Relaxed point defects in TlInTe2 (I4/mcm)

Each is one defect in a periodic cell, named by the atoms that it adds and removes. Nearby atoms may have rearranged, and its site needn't be the most stable one. Unless it was free, the lattice is the bulk crystal's, which may come from another functional.

One Tl vacancy (In12Te24Tl11, charge -1), relaxed in r2SCAN+rVV10:
47
Lattice="-8.5246 -8.5246 0 -8.5246 8.5246 0 -4.2623 4.2623 -10.8304" pbc="T T T"
Te -11.263 1.522 -10.814
Te -15.521 2.736 -10.788
Te -6.953 2.715 -10.775
Te -11.215 10.055 -10.816
In -12.769 -0.082 -9.033
Tl -17.026 -0.002 -9.019
Tl -8.476 0.01 -9.029
In -17.11 4.302 -9.036
Tl -12.794 4.265 -9.03
In -8.488 4.309 -9.034
In -12.756 8.527 -9.032
Te -14.307 1.527 -7.275
Te -5.82 1.528 -7.287
Te -18.599 2.714 -7.255
Te -10.048 2.749 -7.259
Te -11.226 -1.554 -7.184
Te -15.517 5.768 -7.211
Te -6.984 5.811 -7.197
Te -11.263 6.983 -7.179
Tl -4.248 4.243 -5.728
In -12.773 0.021 -5.431
Tl -8.542 -0.009 -5.435
In -4.319 0.022 -5.428
In -17.033 4.183 -5.431
Tl -12.773 4.239 -5.414
In -8.513 4.249 -5.422
Tl -8.541 8.526 -5.309
Te -10.065 -2.729 -3.696
Te -5.813 -1.553 -3.623
Te -14.312 -1.511 -3.634
Te -11.237 1.54 -3.607
Te -2.751 1.501 -3.605
Te -6.989 2.715 -3.586
Te -10.054 5.808 -3.642
Te -15.505 2.731 -3.55
Tl -4.272 4.263 -1.932
In -8.567 -4.216 -1.814
In -4.235 -0.078 -1.798
In -12.773 -0.007 -1.809
Tl -8.513 -0.005 -1.813
Tl -12.772 4.281 -1.778
In -8.497 4.301 -1.807
Tl -17.026 0.015 -1.495
Te -5.784 1.525 -0.056
Te -14.315 1.575 -0.063
Te -10.079 -5.789 -0.027
Te -10.037 2.74 -0.022

One In vacancy (In11Te24Tl12, charge -3), relaxed in r2SCAN+rVV10:
47
Lattice="-8.5246 -8.5246 0 -8.5246 8.5246 0 -4.2623 4.2623 -10.8304" pbc="T T T"
Te -11.147 1.632 -10.826
Te -15.542 2.746 -10.827
Te -6.983 2.729 -10.789
In -12.773 8.496 -9.055
Tl -12.802 -3.901 -9.036
Tl -16.675 0 -9.043
Tl -8.765 -0.017 -9.008
Tl -12.821 3.941 -9.009
In -17.069 4.3 -9.021
In -8.542 4.311 -9.036
Te -5.817 1.548 -7.321
Te -11.173 -1.593 -7.195
Te -14.456 1.648 -7.151
Te -10.043 2.728 -7.233
Te -18.578 2.751 -7.203
Te -15.529 5.781 -7.174
Te -6.996 5.781 -7.179
Te -11.236 6.983 -7.227
In -12.793 0.028 -5.662
In -12.809 8.565 -5.5
Tl -12.591 -4.096 -5.434
Tl -8.702 -0.167 -5.409
Tl -16.985 0.136 -5.449
Tl -12.864 4.135 -5.408
In -8.512 4.212 -5.391
In -17.021 4.218 -5.334
Te -14.295 -1.509 -3.742
Te -5.782 -1.509 -3.679
Te -11.265 1.501 -3.7
Te -10.067 5.795 -3.655
Te -2.782 1.52 -3.641
Te -6.978 2.724 -3.559
Te -9.994 -2.779 -3.481
Te -15.523 2.753 -3.438
In -12.784 -0.028 -1.9
Tl -8.393 -0.109 -1.772
In -4.266 -0.04 -1.809
Tl -4.237 4.167 -1.805
In -8.54 4.293 -1.801
Tl -12.873 4.406 -1.755
Tl -8.662 8.593 -1.816
In -8.496 -4.269 -1.504
Te -10.176 -5.919 -0.079
Te -14.311 1.526 -0.086
Te -5.821 1.54 -0.053
Te -10.066 2.724 -0.031
Te -6.988 5.804 -0.003

One interstitial Tl atom (In12Te24Tl13, charge +3), relaxed in r2SCAN+rVV10:
49
Lattice="-8.5246 -8.5246 0 -8.5246 8.5246 0 -4.2623 4.2623 -10.8304" pbc="T T T"
Te -15.467 2.737 -10.82
Te -7.094 2.691 -10.76
Te -11.275 10.032 -10.804
Tl -16.961 0.123 -9.93
Tl -12.755 4.31 -9.168
In -17.024 4.339 -9.055
In -12.728 -0.059 -9.044
Tl -8.601 -0.051 -8.993
In -8.614 4.335 -9.035
In -12.913 8.537 -9.038
Tl -4.311 4.276 -8.842
Te -14.28 1.525 -7.297
Te -5.868 1.647 -7.277
Te -18.614 2.813 -7.27
Te -10.193 2.787 -7.26
Te -11.241 -1.613 -7.199
Te -15.432 5.773 -7.223
Te -6.995 5.755 -7.204
Te -11.469 6.962 -7.167
Tl -8.756 8.445 -7.07
Tl -12.713 -4.265 -5.477
In -12.75 0.029 -5.459
Tl -8.532 0.03 -5.517
In -4.407 0.117 -5.402
Tl -12.853 4.143 -5.359
In -8.59 4.219 -5.437
In -17.007 4.255 -5.435
Tl -16.901 0.017 -4.246
Te -10.055 -2.692 -3.705
Te -14.292 -1.552 -3.651
Te -10.102 5.849 -3.659
Te -5.914 -1.472 -3.622
Te -11.194 1.488 -3.615
Te -2.74 1.5 -3.588
Te -15.508 2.73 -3.559
Te -7.085 2.705 -3.578
Tl -4.377 4.153 -2.261
Tl -12.76 4.28 -1.872
In -8.569 -4.17 -1.825
In -4.309 -0.052 -1.799
In -12.769 -0.013 -1.823
Tl -8.54 0.007 -1.823
In -8.592 4.301 -1.815
Tl -8.618 8.42 -1.178
Te -14.323 1.537 -0.073
Te -5.822 1.619 -0.068
Te -10.077 -5.764 -0.046
Te -6.931 -2.767 -0.013
Te -10.18 2.782 -0.042

One interstitial Tl atom (In12Te24Tl13, charge +1), relaxed in r2SCAN+rVV10:
49
Lattice="-8.5246 -8.5246 0 -8.5246 8.5246 0 -4.2623 4.2623 -10.8304" pbc="T T T"
Te -11.249 1.575 -10.797
Te -7.055 2.698 -10.803
Te -15.495 2.808 -10.763
Te -11.343 10.079 -10.825
Tl -8.565 8.549 -10.097
In -12.74 -0.006 -9.012
Tl -8.572 0.01 -9.045
Tl -12.804 4.26 -9.042
In -8.584 4.278 -9.026
In -17.09 4.377 -9.042
In -12.869 8.479 -9.039
Tl -12.752 -4.18 -8.881
Te -5.857 1.556 -7.286
Te -18.667 2.845 -7.252
Te -11.237 -1.535 -7.162
Te -14.262 1.587 -7.248
Te -10.079 2.705 -7.237
Te -6.956 5.696 -7.197
Te -15.544 5.83 -7.205
Te -11.419 6.903 -7.196
Tl -8.622 8.483 -7.192
Tl -4.318 4.189 -5.548
In -8.529 -4.254 -5.418
In -12.768 0.05 -5.412
Tl -8.505 -0.007 -5.433
In -4.367 0.02 -5.43
Tl -12.823 4.214 -5.431
In -8.537 4.176 -5.406
Tl -16.987 0.043 -4.299
Te -10.128 5.744 -3.685
Te -10.065 -2.687 -3.639
Te -14.276 -1.557 -3.612
Te -5.849 -1.56 -3.64
Te -2.824 1.537 -3.604
Te -11.242 1.557 -3.589
Te -15.489 2.819 -3.56
Te -7.006 2.709 -3.533
Tl -12.78 -4.193 -2.307
In -8.524 -4.164 -1.791
In -4.328 -0.066 -1.815
In -12.766 0.012 -1.803
Tl -8.562 0.019 -1.836
Tl -12.778 4.251 -1.814
In -8.603 4.269 -1.817
Tl -8.642 8.432 -1.278
Te -14.366 1.568 -0.089
Te -10.016 -5.788 -0.016
Te -5.871 1.491 -0.046
Te -10.125 2.713 -0.035

One interstitial In atom (In13Te24Tl12, charge +3), relaxed in r2SCAN+rVV10:
49
Lattice="-8.5246 -8.5246 0 -8.5246 8.5246 0 -4.2623 4.2623 -10.8304" pbc="T T T"
Te -15.485 2.665 -10.813
Te -6.911 2.724 -10.778
Te -11.264 9.821 -10.745
Tl -12.969 -3.229 -9.085
Tl -8.568 -0.023 -9.138
In -16.926 4.337 -9.089
In -12.763 7.962 -9.051
In -12.785 0.284 -9.014
Tl -12.759 4.174 -8.974
In -8.53 4.228 -9.028
Tl -8.513 8.366 -8.998
In -12.217 11.242 -8.465
Te -5.769 1.258 -7.311
Te -11.273 -1.414 -7.241
Te -14.432 1.596 -7.205
Te -18.246 2.596 -7.218
Te -10 2.638 -7.227
Te -7.024 5.798 -7.194
Te -15.511 5.873 -7.214
Te -11.117 6.845 -7.104
In -12.893 0.051 -5.401
Tl -12.774 4.211 -5.43
In -8.509 4.161 -5.392
In -12.66 8.43 -5.356
Tl -12.873 -4.143 -5.347
In -8.442 -4.133 -5.342
Tl -8.61 -0.014 -5.287
Tl -8.49 8.458 -5.266
Te -10.1 5.766 -3.677
Te -10.131 -2.748 -3.617
Te -14.328 -1.611 -3.63
Te -5.787 -1.557 -3.629
Te -11.288 1.513 -3.607
Te -2.712 1.539 -3.584
Te -15.497 2.731 -3.585
Te -6.959 2.729 -3.518
Tl -12.843 4.279 -1.856
In -8.43 -4.182 -1.832
In -12.763 -0.103 -1.819
In -4.225 -0.063 -1.794
Tl -8.53 -0.032 -1.787
In -8.694 4.201 -1.834
Tl -4.309 4.172 -1.786
Tl -8.558 8.422 -1.788
Te -10.17 2.563 -0.101
Te -10.087 -5.628 0
Te -6.924 -2.635 -0.021
Te -14.333 1.478 -0.044
Te -5.801 1.485 -0.025

One interstitial In atom (In13Te24Tl12, charge +1), relaxed in r2SCAN+rVV10:
49
Lattice="-8.5246 -8.5246 0 -8.5246 8.5246 0 -4.2623 4.2623 -10.8304" pbc="T T T"
Te -14.271 -1.567 -10.829
Te -11.265 1.552 -10.763
Te -7.033 2.699 -10.774
Te -15.478 2.804 -10.759
Te -11.339 10.092 -10.823
Tl -8.549 8.53 -10.229
In -12.754 -0.044 -8.986
Tl -8.578 -0.002 -9.025
Tl -12.79 4.25 -9.01
In -17.074 4.335 -9.013
In -8.593 4.263 -9.021
In -12.852 8.495 -9.031
Tl -12.725 -4.243 -8.936
In -8.628 8.489 -7.371
Te -5.857 1.551 -7.272
Te -14.318 1.547 -7.245
Te -10.081 2.699 -7.216
Te -18.632 2.785 -7.209
Te -15.546 5.826 -7.189
Te -7.016 5.765 -7.194
Te -11.352 6.96 -7.18
Te -11.249 -1.54 -7.113
Tl -4.398 4.275 -5.603
In -8.515 -4.257 -5.387
Tl -8.51 0.005 -5.41
In -4.349 0.048 -5.412
In -12.788 0.065 -5.387
Tl -12.844 4.232 -5.423
In -8.565 4.203 -5.394
Tl -17 0.038 -4.489
Te -10.133 5.779 -3.663
Te -10.044 -2.682 -3.615
Te -5.825 -1.555 -3.636
Te -14.316 -1.516 -3.584
Te -2.791 1.53 -3.577
Te -11.256 1.574 -3.573
Te -7.031 2.714 -3.541
Te -15.491 2.786 -3.539
Tl -12.781 -4.21 -2.411
In -8.528 -4.187 -1.769
In -4.302 -0.077 -1.796
In -12.764 0.025 -1.776
Tl -8.556 0.011 -1.82
Tl -12.781 4.262 -1.786
In -8.605 4.282 -1.808
Tl -8.608 8.468 -1.389
Te -5.881 1.469 -0.045
Te -14.354 1.558 -0.032
Te -10.108 2.718 -0.015

Te in place of one Tl atom (In12Te25Tl11, charge +3), relaxed in r2SCAN+rVV10:
48
Lattice="-8.5246 -8.5246 0 -8.5246 8.5246 0 -4.2623 4.2623 -10.8304" pbc="T T T"
Te -11.189 1.563 -10.794
Te -15.534 2.746 -10.789
Te -7.057 2.718 -10.756
Te -11.464 10.148 -10.649
In -17.093 4.337 -9.054
In -12.734 8.097 -9.061
Tl -8.696 -0.207 -9.003
In -12.733 -0.059 -9.031
Tl -16.847 0.045 -9.002
Te -4.79 3.436 -9.044
Tl -12.892 4.135 -9.05
In -8.753 4.311 -9.002
Te -6.773 5.54 -7.375
Te -5.783 1.406 -7.341
Te -14.3 1.557 -7.295
Te -18.68 2.787 -7.301
Te -10.074 2.703 -7.177
Te -15.505 5.806 -7.219
Te -11.116 6.904 -7.16
Te -11.29 -1.593 -7.148
In -8.571 -4.234 -5.443
Tl -8.694 -0.018 -5.389
Tl -16.895 0.079 -5.449
In -12.791 0.065 -5.41
In -8.405 4.171 -5.417
Tl -12.729 4.3 -5.426
In -12.493 8.56 -5.38
Tl -12.7 -4.139 -5.28
Te -9.995 5.867 -3.775
Te -5.703 -1.381 -3.667
Te -10.028 -2.646 -3.621
Te -14.331 -1.509 -3.633
Te -11.227 1.572 -3.603
Te -2.575 1.673 -3.604
Te -15.511 2.78 -3.631
Te -6.942 2.778 -3.458
Tl -16.951 0.134 -1.857
In -4.224 0.223 -1.871
Tl -12.863 4.203 -1.88
In -8.487 -4.179 -1.801
Tl -12.692 -4.108 -1.765
In -12.765 0.002 -1.827
Tl -8.464 0.066 -1.789
In -8.653 4.356 -1.847
Te -14.378 1.538 -0.075
Te -10.135 2.692 -0.107
Te -10.036 -5.774 -0.043
Te -5.798 1.651 -0.046

Te in place of one Tl atom (In12Te25Tl11, charge +1), relaxed in r2SCAN+rVV10:
48
Lattice="-8.5246 -8.5246 0 -8.5246 8.5246 0 -4.2623 4.2623 -10.8304" pbc="T T T"
Te -15.533 2.765 -10.826
In -8.583 4.183 -9.19
In -12.688 8.403 -9.184
In -12.81 0.02 -9.106
Tl -8.537 -0.013 -9.145
Tl -12.796 4.265 -9.095
In -17.073 4.419 -9.138
Tl -17.052 0.058 -8.826
Te -4.354 4.259 -7.704
Te -5.7 1.56 -7.448
Te -10.105 2.676 -7.366
Te -14.348 1.591 -7.345
Te -18.64 2.855 -7.348
Te -6.972 5.655 -7.344
Te -15.494 5.824 -7.285
Te -11.224 6.937 -7.272
Te -11.367 -1.597 -7.248
In -12.914 0.031 -5.464
Tl -8.526 -0.023 -5.472
In -8.535 4.074 -5.503
In -17.029 4.314 -5.465
Tl -12.781 4.266 -5.462
In -12.696 8.582 -5.507
Tl -17.044 0.018 -5.227
Tl -12.774 -4.237 -4.511
Te -5.786 -1.504 -3.8
Te -9.995 5.788 -3.813
Te -9.976 -2.608 -3.679
Te -11.241 1.488 -3.733
Te -7.036 2.591 -3.65
Te -15.546 2.74 -3.658
Te -14.436 -1.447 -3.635
Te -2.6 1.437 -3.634
Tl -12.762 4.269 -1.957
In -8.536 -4.232 -1.855
In -4.224 -0.112 -1.913
In -12.766 0.013 -1.878
In -8.499 4.304 -1.92
Tl -8.5 -0.015 -1.802
Tl -12.7 -4.253 -1.402
Tl -17.06 0.018 -1.334
Te -5.78 1.5 -0.177
Te -14.292 1.65 -0.16
Te -10.058 2.735 -0.151
Te -2.733 -1.641 -0.06
Te -6.947 5.77 -0.079
Te -10.079 -5.785 -0.043
Te -6.957 -2.749 -0.043

Te in place of one Tl atom (In12Te25Tl11, charge +2, atomic moments summing to 0.6 μB), relaxed in r2SCAN+rVV10:
48
Lattice="-8.5246 -8.5246 0 -8.5246 8.5246 0 -4.2623 4.2623 -10.8304" pbc="T T T"
Te -11.248 1.537 -10.785
Te -15.536 2.727 -10.781
Te -11.451 10.195 -10.601
Tl -8.698 -0.151 -9.055
Tl -12.875 4.15 -9.055
In -8.7 4.242 -9.111
In -12.719 8.145 -9.084
In -12.763 -0.089 -9.023
Tl -16.884 0.043 -8.998
In -17.089 4.313 -9.027
Te -4.72 3.577 -8.855
Te -5.802 1.432 -7.405
Te -6.756 5.48 -7.411
Te -14.288 1.536 -7.276
Te -11.263 -1.607 -7.167
Te -18.519 2.725 -7.181
Te -10.088 2.726 -7.223
Te -15.486 5.815 -7.236
Te -11.124 6.923 -7.156
In -12.759 0.039 -5.409
Tl -8.711 -0.03 -5.415
Tl -16.894 0.143 -5.365
In -8.41 4.131 -5.436
In -16.962 4.273 -5.389
Tl -12.713 4.324 -5.406
In -12.533 8.621 -5.43
Tl -12.585 -4.175 -5.331
Te -5.79 -1.352 -3.784
Te -9.97 5.871 -3.819
Te -10.009 -2.668 -3.644
Te -14.304 -1.513 -3.63
Te -11.222 1.562 -3.593
Te -2.619 1.635 -3.564
Te -15.464 2.747 -3.534
Te -6.952 2.788 -3.445
In -4.332 0.137 -1.891
Tl -12.867 4.317 -1.875
Tl -12.703 -4.152 -1.794
In -8.528 -4.209 -1.788
In -12.772 0.003 -1.811
Tl -8.503 0.107 -1.796
In -8.615 4.425 -1.827
Tl -17.075 0.105 -1.744
Te -2.909 -1.584 -0.112
Te -10.123 2.723 -0.131
Te -10.069 -5.8 -0.033
Te -14.373 1.522 -0.044
Te -5.833 1.658 -0.047

Te in place of one In atom (In11Te25Tl12, charge +1), relaxed in r2SCAN+rVV10:
48
Lattice="-8.5246 -8.5246 0 -8.5246 8.5246 0 -4.2623 4.2623 -10.8304" pbc="T T T"
Te -15.487 2.705 -10.798
Te -7.009 2.714 -10.776
Te -11.242 10.057 -10.787
Te -12.826 -0.036 -9.066
In -17.053 4.295 -9.063
Tl -8.567 8.5 -9.057
Tl -8.456 -0.006 -8.99
Tl -4.265 4.23 -9.04
Tl -12.781 4.318 -8.983
In -8.538 4.287 -8.998
In -12.781 8.489 -9.013
Te -5.812 1.536 -7.264
Te -18.587 2.719 -7.288
Te -14.348 1.619 -7.152
Te -10.067 2.735 -7.203
Te -15.505 5.79 -7.237
Te -6.973 5.81 -7.208
Te -11.261 6.972 -7.165
Te -11.182 -1.533 -7.071
In -17.038 4.212 -5.477
In -4.275 0.039 -5.397
In -12.794 0.066 -5.359
Tl -8.462 0.062 -5.393
Tl -4.294 4.202 -5.418
Tl -12.752 4.31 -5.357
In -8.504 4.252 -5.408
Tl -8.583 8.485 -5.42
Te -10.085 -2.683 -3.775
Te -14.321 -1.541 -3.644
Te -5.825 -1.529 -3.606
Te -11.227 1.535 -3.551
Te -15.511 2.711 -3.636
Te -6.978 2.74 -3.55
Te -10.051 5.82 -3.634
Te -2.729 1.549 -3.549
In -8.558 -4.222 -1.925
In -12.779 -0.059 -1.796
Tl -16.995 -0.043 -1.825
Tl -8.54 0.032 -1.799
In -4.269 -0.035 -1.792
Tl -12.75 4.2 -1.818
In -8.531 4.305 -1.786
Tl -4.316 4.279 -1.823
Te -10.116 -5.885 -0.22
Te -6.94 -2.76 -0.063
Te -14.333 1.542 -0.062
Te -5.823 1.521 -0.016
Te -10.057 2.722 -0.009

Tl in place of one Te atom (In12Te23Tl13, charge +1), relaxed in r2SCAN+rVV10:
48
Lattice="-8.5246 -8.5246 0 -8.5246 8.5246 0 -4.2623 4.2623 -10.8304" pbc="T T T"
Te -14.088 -1.309 -10.82
Te -15.444 2.713 -10.799
Te -6.971 2.722 -10.789
Te -11.212 10.072 -10.82
In -17.049 4.291 -9.063
Tl -12.796 -4.139 -9.022
Tl -16.925 -0.08 -9.037
Tl -8.436 -0.035 -9.037
In -8.524 4.256 -8.997
In -12.711 8.521 -9.031
Tl -12.888 4.468 -8.889
In -12.634 0.101 -8.795
Te -5.82 1.501 -7.298
Te -18.588 2.684 -7.332
Te -10.089 2.698 -7.242
Te -15.518 5.809 -7.236
Te -7.001 5.778 -7.182
Te -11.242 6.95 -7.197
Te -14.432 1.523 -7.133
Te -11.217 -1.571 -7.047
Tl -8.547 0.014 -5.456
Tl -4.31 4.126 -5.452
In -17.067 4.171 -5.508
In -12.86 0.004 -5.354
In -4.316 -0.027 -5.427
Tl -12.828 4.182 -5.386
In -8.552 4.2 -5.413
Tl -8.581 8.511 -5.385
Te -10.195 -2.695 -3.904
Te -14.348 -1.56 -3.561
Te -5.829 -1.588 -3.618
Te -2.748 1.507 -3.624
Te -11.279 1.559 -3.572
Te -15.546 2.707 -3.623
Te -6.991 2.713 -3.556
Te -10.093 5.775 -3.639
In -8.597 -4.093 -2.074
Tl -8.577 0.169 -1.983
Tl -12.749 -4.275 -1.791
In -4.232 -0.082 -1.839
In -12.769 -0.043 -1.782
Tl -17.015 0.071 -1.778
Tl -12.708 4.253 -1.814
In -8.505 4.339 -1.804
Te -5.834 1.402 -0.053
Tl -7.416 -2.33 -0.029
Te -14.316 1.568 -0.039
Te -10.031 2.732 -0.014

Tl in place of one Te atom (In12Te23Tl13, charge +3), loosely relaxed in r2SCAN+rVV10:
48
Lattice="-8.5246 -8.5246 0 -8.5246 8.5246 0 -4.2623 4.2623 -10.8304" pbc="T T T"
Te -15.5 2.715 -10.807
Te -6.939 2.693 -10.81
Tl -12.432 1.756 -10.218
Tl -8.49 -0.026 -9.061
In -17.031 4.335 -9.055
In -8.499 4.283 -9.101
Tl -8.628 8.604 -9.074
Tl -4.137 4.062 -9.031
In -12.779 8.575 -9.047
Tl -12.728 4.747 -8.935
In -13.497 -0.993 -8.388
Te -14.159 1.538 -7.36
Te -5.817 1.597 -7.284
Te -10.015 2.763 -7.279
Te -15.448 5.901 -7.3
Te -11.108 -1.556 -7.152
Te -18.478 2.771 -7.211
Te -7.08 5.84 -7.221
Te -11.194 7.073 -7.213
Tl -12.606 -4.147 -5.451
In -4.298 0.065 -5.467
In -16.889 4.347 -5.474
Tl -8.373 0.122 -5.422
Tl -16.932 0.151 -5.412
In -12.576 0.153 -5.401
In -8.511 4.18 -5.362
Tl -12.633 4.389 -5.416
Te -14.205 -1.472 -3.737
Te -10.037 5.818 -3.662
Te -10.003 -2.725 -3.645
Te -5.736 -1.518 -3.649
Te -2.663 1.541 -3.609
Te -6.906 2.739 -3.567
Te -15.374 2.751 -3.645
Te -11.139 1.627 -3.525
In -9.138 -4.996 -2.318
Tl -8.525 0.129 -1.879
Tl -4.361 4.327 -1.86
Tl -8.387 8.345 -1.852
In -12.743 0.01 -1.837
In -4.179 -0.049 -1.823
Tl -12.694 4.251 -1.802
In -8.507 4.289 -1.825
Te -14.321 1.545 -0.073
Te -5.778 1.52 -0.104
Te -10.234 -5.988 -0.011
Te -10.047 2.746 -0.02
Te -6.957 5.822 -0.018

Tl in place of one Te atom (In12Te23Tl13, charge -1), relaxed in r2SCAN+rVV10:
48
Lattice="-8.5246 -8.5246 0 -8.5246 8.5246 0 -4.2623 4.2623 -10.8304" pbc="T T T"
Te -15.53 2.718 -10.818
Te -6.945 2.736 -10.784
Te -11.252 10.072 -10.82
Tl -10.643 2.041 -10.739
In -12.529 0.118 -9.229
Tl -12.862 -4.056 -9.067
Tl -16.891 -0.092 -9.052
Tl -8.415 -0.146 -8.971
In -17.102 4.258 -9.038
In -8.499 4.325 -9.008
In -12.747 8.522 -9.023
Tl -12.905 4.37 -8.943
Te -14.38 1.52 -7.301
Te -5.858 1.498 -7.291
Te -10.069 2.708 -7.268
Te -11.264 -1.635 -7.158
Te -18.598 2.7 -7.246
Te -15.553 5.748 -7.188
Te -11.271 6.944 -7.208
Te -7.008 5.768 -7.124
Tl -12.715 -4.285 -5.495
In -12.849 -0.016 -5.515
Tl -8.702 -0.137 -5.407
In -4.35 -0.048 -5.439
Tl -16.984 0.14 -5.417
Tl -12.92 4.072 -5.407
In -8.555 4.165 -5.38
In -8.571 -4.34 -5.347
Te -10.189 -2.733 -3.727
Te -14.371 -1.534 -3.661
Te -2.782 1.521 -3.669
Te -5.816 -1.585 -3.567
Te -11.29 1.495 -3.633
Te -10.114 5.756 -3.632
Te -15.558 2.742 -3.509
Te -7.033 2.653 -3.526
Tl -8.582 -0.052 -1.877
In -12.831 -0.056 -1.836
In -4.214 -0.016 -1.814
Tl -17.132 0.147 -1.844
Tl -12.646 4.206 -1.844
Tl -4.217 4.218 -1.848
In -8.517 4.312 -1.802
In -8.438 -3.875 -1.618
Te -14.337 1.551 -0.051
Te -10.113 -5.824 -0.043
Te -5.825 1.512 -0.044
Te -10.051 2.709 -0.013

Tl in place of one Te atom (In12Te23Tl13, charge +2, atomic moments summing to 0.5 μB), loosely relaxed in r2SCAN+rVV10:
48
Lattice="-8.5246 -8.5246 0 -8.5246 8.5246 0 -4.2623 4.2623 -10.8304" pbc="T T T"
Te -15.485 2.716 -10.766
Te -10.025 5.789 -10.828
Te -14.285 7.02 -10.828
Te -11.199 10.086 -10.787
Te -6.951 2.698 -10.736
Te -14.342 -1.552 -10.595
Tl -8.434 -0.026 -9.05
In -12.569 0.108 -9.01
In -8.471 4.302 -8.971
In -17.036 4.35 -9.009
Tl -12.754 4.435 -9.016
In -12.725 8.539 -9.003
Tl -12.724 -4.176 -8.943
Tl -16.968 0.06 -8.889
Te -5.811 1.562 -7.268
Te -14.268 1.599 -7.234
Te -10.054 2.73 -7.231
Te -18.507 2.792 -7.179
Te -6.949 5.81 -7.151
Te -15.432 5.88 -7.238
Te -11.22 6.99 -7.166
Te -11.179 -1.541 -7.119
In -4.406 -0.077 -5.477
Tl -8.552 0.041 -5.483
Tl -12.707 4.25 -5.452
Tl -12.697 -4.21 -5.39
In -12.779 0.034 -5.425
Tl -16.97 0.076 -5.355
In -16.894 4.323 -5.434
In -8.526 4.268 -5.402
Te -10.053 -2.773 -3.611
Te -14.289 -1.531 -3.619
Te -2.778 1.436 -3.601
Te -11.26 1.569 -3.569
Te -15.484 2.711 -3.554
Te -6.927 2.792 -3.563
Te -10.084 5.811 -3.621
Te -5.799 -1.556 -3.54
In -9.407 -5.237 -2.365
Tl -8.523 0.505 -1.973
In -12.757 -0.031 -1.785
Tl -12.687 4.208 -1.828
In -8.501 4.359 -1.794
In -4.235 -0.075 -1.724
Tl -4.399 4.308 -1.682
Tl -8.452 8.31 -1.717
Tl -8.074 -2.455 -0.887
Te -14.319 1.555 -0.036

Tl in place of one In atom (In11Te24Tl13, charge -2), relaxed in r2SCAN+rVV10:
48
Lattice="-8.5246 -8.5246 0 -8.5246 8.5246 0 -4.2623 4.2623 -10.8304" pbc="T T T"
Te -15.515 2.715 -10.801
Te -6.991 2.727 -10.795
Te -11.239 10.051 -10.808
Tl -12.824 -4.09 -9.063
Tl -16.884 -0.026 -9.065
Tl -12.864 -0.175 -9.032
Tl -8.615 0.027 -8.977
Tl -12.769 4.106 -8.99
In -17.06 4.297 -9.03
In -8.527 4.32 -9.032
In -12.777 8.471 -9.048
Te -5.834 1.547 -7.353
Te -18.589 2.734 -7.234
Te -10.041 2.735 -7.239
Te -15.508 5.776 -7.201
Te -6.97 5.8 -7.189
Te -11.231 6.97 -7.233
Te -14.446 1.672 -7.029
Te -11.075 -1.648 -6.928
In -12.766 0.049 -5.48
In -4.25 0.086 -5.488
Tl -12.702 -4.209 -5.411
Tl -8.546 -0.067 -5.386
Tl -17.016 0.085 -5.434
In -17.009 4.199 -5.383
Tl -12.823 4.221 -5.369
In -8.507 4.226 -5.397
Te -14.318 -1.505 -3.67
Te -5.804 -1.512 -3.726
Te -10.05 5.815 -3.651
Te -10.016 -2.731 -3.618
Te -11.238 1.536 -3.594
Te -2.759 1.537 -3.589
Te -6.979 2.731 -3.553
Te -15.506 2.754 -3.485
Tl -4.291 4.224 -1.854
Tl -8.454 -0.087 -1.796
In -4.298 -0.071 -1.834
In -12.776 -0.036 -1.836
In -8.541 4.3 -1.797
Tl -12.867 4.36 -1.779
Tl -8.566 8.56 -1.848
In -8.548 -4.206 -1.687
Te -10.291 -5.983 -0.341
Te -6.851 -2.618 -0.087
Te -14.322 1.539 -0.056
Te -5.825 1.526 -0.05
Te -10.073 2.722 -0.031

Tl in place of one In atom (In11Te24Tl13, charge -1, atomic moments summing to 0.6 μB), relaxed in r2SCAN+rVV10:
48
Lattice="-8.5246 -8.5246 0 -8.5246 8.5246 0 -4.2623 4.2623 -10.8304" pbc="T T T"
Te -15.516 2.713 -10.795
Te -6.992 2.72 -10.787
Te -11.249 10.05 -10.807
Tl -12.817 -4.187 -9.064
Tl -16.957 -0.014 -9.055
Tl -12.815 -0.163 -9.029
Tl -8.56 0.01 -8.986
Tl -12.787 4.169 -8.998
In -17.058 4.303 -9.034
In -8.534 4.312 -9.03
In -12.775 8.47 -9.037
Te -5.807 1.549 -7.313
Te -18.591 2.737 -7.247
Te -10.05 2.734 -7.24
Te -15.499 5.784 -7.209
Te -6.972 5.798 -7.202
Te -11.233 6.974 -7.204
Te -14.388 1.612 -7.135
Te -11.137 -1.621 -6.989
In -4.257 0.058 -5.458
Tl -12.734 -4.237 -5.416
Tl -8.539 -0.019 -5.382
Tl -17.023 0.063 -5.445
In -12.778 0.052 -5.441
In -17.014 4.211 -5.411
Tl -12.787 4.228 -5.382
In -8.507 4.233 -5.408
Te -10.036 -2.716 -3.667
Te -5.794 -1.518 -3.676
Te -10.055 5.817 -3.657
Te -14.324 -1.509 -3.648
Te -11.244 1.537 -3.581
Te -2.741 1.53 -3.589
Te -6.986 2.729 -3.558
Te -15.505 2.736 -3.536
Tl -4.301 4.249 -1.853
In -8.542 -4.204 -1.761
Tl -8.485 -0.057 -1.785
In -12.782 -0.032 -1.813
In -4.273 -0.049 -1.814
Tl -12.852 4.32 -1.78
In -8.55 4.299 -1.801
Tl -8.545 8.541 -1.841
Te -10.211 -5.894 -0.235
Te -6.918 -2.669 -0.054
Te -14.336 1.546 -0.046
Te -5.819 1.536 -0.048
Te -10.074 2.726 -0.023
